Relaxed structures from a DFT study of CH3NCH adsorbed on Rh(111)

They can include metastable forms and reference structures, such as a clean host or a free molecule. Learned potentials proposed many of the starting structures, and made any amorphous part.

A slab (C2H4NRh64), relaxed in rev-vdW-DF2 with the first 32 atoms held:
71
Lattice="10.7803 0 0 -5.3901 9.336 0 0 0 25" pbc="T T F"
Rh 0 1.556 6
Rh 2.695 1.556 6
Rh 5.39 1.556 6
Rh 8.085 1.556 6
Rh -1.347 3.89 6
Rh 1.347 3.89 6
Rh 4.043 3.89 6
Rh 6.738 3.89 6
Rh -2.695 6.224 6
Rh 0 6.224 6
Rh 2.695 6.224 6
Rh 5.39 6.224 6
Rh -4.043 8.558 6
Rh -1.348 8.558 6
Rh 1.348 8.558 6
Rh 4.043 8.558 6
Rh 1.347 0.778 8.2
Rh 4.043 0.778 8.2
Rh 6.738 0.778 8.2
Rh 9.433 0.778 8.2
Rh 0 3.112 8.2
Rh 2.695 3.112 8.2
Rh 5.39 3.112 8.2
Rh 8.085 3.112 8.2
Rh -1.347 5.446 8.2
Rh 1.347 5.446 8.2
Rh 4.043 5.446 8.2
Rh 6.738 5.446 8.2
Rh -2.695 7.78 8.2
Rh 0 7.78 8.2
Rh 2.695 7.78 8.2
Rh 5.39 7.78 8.2
Rh 1.351 2.344 10.362
Rh 4.045 2.337 10.371
Rh 6.738 2.334 10.363
Rh 9.43 2.336 10.364
Rh -2.694 4.669 10.364
Rh 0 4.674 10.37
Rh 2.696 4.692 10.392
Rh 5.385 4.672 10.364
Rh -1.346 7.005 10.364
Rh 1.339 7.002 10.361
Rh 4.034 7 10.368
Rh 6.736 7.001 10.37
Rh -2.683 9.333 10.36
Rh 0.015 9.325 10.39
Rh 2.686 9.331 10.375
Rh 5.386 9.334 10.357
Rh 0.003 1.556 12.524
Rh 2.695 1.553 12.529
Rh 5.392 1.56 12.535
Rh 8.086 1.574 12.532
Rh 1.344 3.846 12.524
Rh -1.368 3.877 12.534
Rh 4.049 3.886 12.539
Rh 6.73 3.893 12.532
Rh -2.701 6.221 12.534
Rh 5.393 6.221 12.536
Rh -4.039 8.56 12.528
Rh -1.369 8.566 12.531
Rh 4.09 8.585 12.504
Rh -0.053 6.201 12.613
Rh 1.337 8.583 12.616
Rh 2.695 6.214 12.664
C 1.157 6.299 14.176
N 1.864 7.452 14.24
H 1.109 5.66 15.072
H 3.346 8.585 15.212
C 2.527 7.9 15.469
H 2.926 7.035 16.02
H 1.793 8.436 16.09

A slab (C2H4NRh64), relaxed in rev-vdW-DF2 with the first 32 atoms held:
71
Lattice="10.7803 0 0 -5.3901 9.336 0 0 0 25" pbc="T T F"
Rh 0 1.556 6
Rh 2.695 1.556 6
Rh 5.39 1.556 6
Rh 8.085 1.556 6
Rh -1.347 3.89 6
Rh 1.347 3.89 6
Rh 4.043 3.89 6
Rh 6.738 3.89 6
Rh -2.695 6.224 6
Rh 0 6.224 6
Rh 2.695 6.224 6
Rh 5.39 6.224 6
Rh -4.043 8.558 6
Rh -1.348 8.558 6
Rh 1.348 8.558 6
Rh 4.043 8.558 6
Rh 1.347 0.778 8.2
Rh 4.043 0.778 8.2
Rh 6.738 0.778 8.2
Rh 9.433 0.778 8.2
Rh 0 3.112 8.2
Rh 2.695 3.112 8.2
Rh 5.39 3.112 8.2
Rh 8.085 3.112 8.2
Rh -1.347 5.446 8.2
Rh 1.347 5.446 8.2
Rh 4.043 5.446 8.2
Rh 6.738 5.446 8.2
Rh -2.695 7.78 8.2
Rh 0 7.78 8.2
Rh 2.695 7.78 8.2
Rh 5.39 7.78 8.2
Rh 2.686 0.002 10.364
Rh 5.381 0 10.37
Rh 10.778 -0.001 10.36
Rh 1.326 2.322 10.395
Rh 4.022 2.332 10.361
Rh 6.735 2.33 10.354
Rh 9.433 2.328 10.372
Rh -0.011 4.667 10.366
Rh 2.68 4.672 10.366
Rh 5.376 4.68 10.363
Rh 8.076 4.67 10.368
Rh -1.358 7.004 10.363
Rh 1.342 7.006 10.367
Rh 4.035 7.026 10.398
Rh 6.728 7.008 10.365
Rh 2.695 9.335 10.37
Rh 2.7 1.561 12.529
Rh 5.37 1.557 12.528
Rh 8.017 1.588 12.507
Rh -1.366 3.908 12.533
Rh 1.332 3.89 12.535
Rh 4.028 3.886 12.527
Rh 6.717 3.892 12.524
Rh -2.692 6.209 12.536
Rh -0.005 6.224 12.529
Rh 2.673 6.221 12.536
Rh 5.383 6.182 12.526
Rh -1.357 8.557 12.535
Rh 1.329 8.553 12.535
Rh -0.009 1.577 12.607
Rh -4.002 8.531 12.611
Rh 4.03 8.551 12.664
N 10.245 0.452 14.239
C 5.571 8.64 14.177
H 5.62 8.002 15.074
H 8.762 1.583 15.211
C 9.581 0.898 15.468
H 9.184 0.032 16.019
H -0.466 1.435 16.09

A slab (C2H4NRh64), relaxed in rev-vdW-DF2 with the first 32 atoms held:
71
Lattice="10.7803 0 0 -5.3901 9.336 0 0 0 25" pbc="T T F"
Rh 0 1.556 6
Rh 2.695 1.556 6
Rh 5.39 1.556 6
Rh 8.085 1.556 6
Rh -1.347 3.89 6
Rh 1.347 3.89 6
Rh 4.043 3.89 6
Rh 6.738 3.89 6
Rh -2.695 6.224 6
Rh 0 6.224 6
Rh 2.695 6.224 6
Rh 5.39 6.224 6
Rh -4.043 8.558 6
Rh -1.348 8.558 6
Rh 1.348 8.558 6
Rh 4.043 8.558 6
Rh 1.347 0.778 8.2
Rh 4.043 0.778 8.2
Rh 6.738 0.778 8.2
Rh 9.433 0.778 8.2
Rh 0 3.112 8.2
Rh 2.695 3.112 8.2
Rh 5.39 3.112 8.2
Rh 8.085 3.112 8.2
Rh -1.347 5.446 8.2
Rh 1.347 5.446 8.2
Rh 4.043 5.446 8.2
Rh 6.738 5.446 8.2
Rh -2.695 7.78 8.2
Rh 0 7.78 8.2
Rh 2.695 7.78 8.2
Rh 5.39 7.78 8.2
Rh -0.001 0.019 10.381
Rh 2.688 0.017 10.372
Rh 5.38 0.005 10.366
Rh 8.082 0.005 10.365
Rh -1.338 2.331 10.39
Rh 1.346 2.334 10.372
Rh 4.03 2.334 10.374
Rh 6.731 2.336 10.371
Rh -0.002 4.665 10.365
Rh 2.688 4.665 10.364
Rh 5.382 4.665 10.364
Rh 8.081 4.665 10.361
Rh -4.049 7.016 10.366
Rh -1.356 7.01 10.367
Rh 1.341 7.007 10.364
Rh 4.038 7.009 10.363
Rh 5.378 1.558 12.535
Rh 8.059 1.558 12.533
Rh -1.371 3.91 12.529
Rh 1.336 3.928 12.524
Rh 4.038 3.901 12.529
Rh 6.726 3.896 12.533
Rh -2.704 6.223 12.529
Rh -0.009 6.232 12.53
Rh 2.69 6.233 12.531
Rh 5.381 6.222 12.53
Rh -4.048 8.527 12.52
Rh 4.022 8.549 12.529
Rh -1.348 8.552 12.537
Rh 1.338 8.56 12.532
Rh -0.032 1.555 12.629
Rh 2.691 1.555 12.672
N 0.636 1.622 14.543
C 1.925 1.639 14.477
H 2.525 1.692 15.404
H -0.83 2.541 15.719
H 9.985 0.763 15.804
C -0.167 1.664 15.755
H 0.485 1.719 16.641

A slab (C2H4NRh64), relaxed in rev-vdW-DF2 with the first 32 atoms held:
71
Lattice="10.7803 0 0 -5.3901 9.336 0 0 0 25" pbc="T T F"
Rh 0 1.556 6
Rh 2.695 1.556 6
Rh 5.39 1.556 6
Rh 8.085 1.556 6
Rh -1.347 3.89 6
Rh 1.347 3.89 6
Rh 4.043 3.89 6
Rh 6.738 3.89 6
Rh -2.695 6.224 6
Rh 0 6.224 6
Rh 2.695 6.224 6
Rh 5.39 6.224 6
Rh -4.043 8.558 6
Rh -1.348 8.558 6
Rh 1.348 8.558 6
Rh 4.043 8.558 6
Rh 1.347 0.778 8.2
Rh 4.043 0.778 8.2
Rh 6.738 0.778 8.2
Rh 9.433 0.778 8.2
Rh 0 3.112 8.2
Rh 2.695 3.112 8.2
Rh 5.39 3.112 8.2
Rh 8.085 3.112 8.2
Rh -1.347 5.446 8.2
Rh 1.347 5.446 8.2
Rh 4.043 5.446 8.2
Rh 6.738 5.446 8.2
Rh -2.695 7.78 8.2
Rh 0 7.78 8.2
Rh 2.695 7.78 8.2
Rh 5.39 7.78 8.2
Rh 5.388 -0.001 10.37
Rh 8.087 0.003 10.363
Rh 10.772 -0.001 10.361
Rh -1.333 2.322 10.39
Rh 1.338 2.329 10.375
Rh 4.039 2.331 10.357
Rh 6.75 2.331 10.36
Rh -2.693 4.671 10.371
Rh 0 4.668 10.363
Rh 2.692 4.67 10.364
Rh 5.393 4.678 10.362
Rh -4.042 7.026 10.392
Rh -1.353 7.006 10.364
Rh 1.348 7.003 10.364
Rh 4.043 7.008 10.37
Rh -2.703 9.333 10.368
Rh 2.743 1.584 12.504
Rh 5.394 1.558 12.528
Rh 8.064 1.564 12.531
Rh -1.345 3.893 12.535
Rh 1.348 3.907 12.532
Rh 4.045 3.89 12.524
Rh 6.737 3.887 12.529
Rh -2.688 6.22 12.539
Rh -0.008 6.226 12.532
Rh 2.675 6.211 12.534
Rh 5.387 6.18 12.524
Rh -1.345 8.554 12.536
Rh 1.342 8.555 12.534
Rh -0.011 1.58 12.617
Rh 3.99 8.535 12.612
Rh -4.042 8.547 12.664
N 0.517 0.447 14.24
C 5.199 8.63 14.175
H 5.151 7.99 15.07
H 1.985 1.595 15.217
C 1.18 0.892 15.47
H 1.596 0.028 16.01
H 0.44 1.409 16.101

A slab (C2H4NRh64), relaxed in rev-vdW-DF2 with the first 32 atoms held:
71
Lattice="10.7803 0 0 -5.3901 9.336 0 0 0 25" pbc="T T F"
Rh 0 1.556 6
Rh 2.695 1.556 6
Rh 5.39 1.556 6
Rh 8.085 1.556 6
Rh -1.347 3.89 6
Rh 1.347 3.89 6
Rh 4.043 3.89 6
Rh 6.738 3.89 6
Rh -2.695 6.224 6
Rh 0 6.224 6
Rh 2.695 6.224 6
Rh 5.39 6.224 6
Rh -4.043 8.558 6
Rh -1.348 8.558 6
Rh 1.348 8.558 6
Rh 4.043 8.558 6
Rh 1.347 0.778 8.2
Rh 4.043 0.778 8.2
Rh 6.738 0.778 8.2
Rh 9.433 0.778 8.2
Rh 0 3.112 8.2
Rh 2.695 3.112 8.2
Rh 5.39 3.112 8.2
Rh 8.085 3.112 8.2
Rh -1.347 5.446 8.2
Rh 1.347 5.446 8.2
Rh 4.043 5.446 8.2
Rh 6.738 5.446 8.2
Rh -2.695 7.78 8.2
Rh 0 7.78 8.2
Rh 2.695 7.78 8.2
Rh 5.39 7.78 8.2
Rh -0.004 0.006 10.366
Rh 8.08 0.005 10.359
Rh -1.35 2.337 10.36
Rh 1.341 2.339 10.37
Rh 4.038 2.334 10.363
Rh 6.727 2.332 10.364
Rh -0.005 4.695 10.394
Rh 2.683 4.676 10.368
Rh 5.379 4.672 10.363
Rh 8.08 4.673 10.358
Rh -1.347 7.006 10.364
Rh 1.338 7.01 10.364
Rh 4.029 7.008 10.365
Rh 6.731 7.006 10.358
Rh -2.679 9.328 10.411
Rh 0.002 9.332 10.368
Rh -0.016 1.561 12.533
Rh 2.674 1.573 12.54
Rh 5.372 1.604 12.53
Rh 8.076 1.565 12.523
Rh -1.366 3.882 12.525
Rh 1.328 3.902 12.537
Rh 4.023 3.897 12.529
Rh 6.721 3.889 12.524
Rh -2.768 6.198 12.509
Rh 2.699 6.218 12.539
Rh 5.365 6.232 12.527
Rh -4.075 8.565 12.537
Rh 4.018 8.567 12.532
Rh -0.029 6.2 12.622
Rh 1.369 8.576 12.604
Rh -1.412 8.569 12.676
N -0.541 7.357 14.244
C 0.162 8.507 14.168
H 0.203 9.161 15.053
H -2.049 6.259 15.217
C -1.208 6.917 15.473
H -1.575 7.789 16.036
H -0.486 6.352 16.082
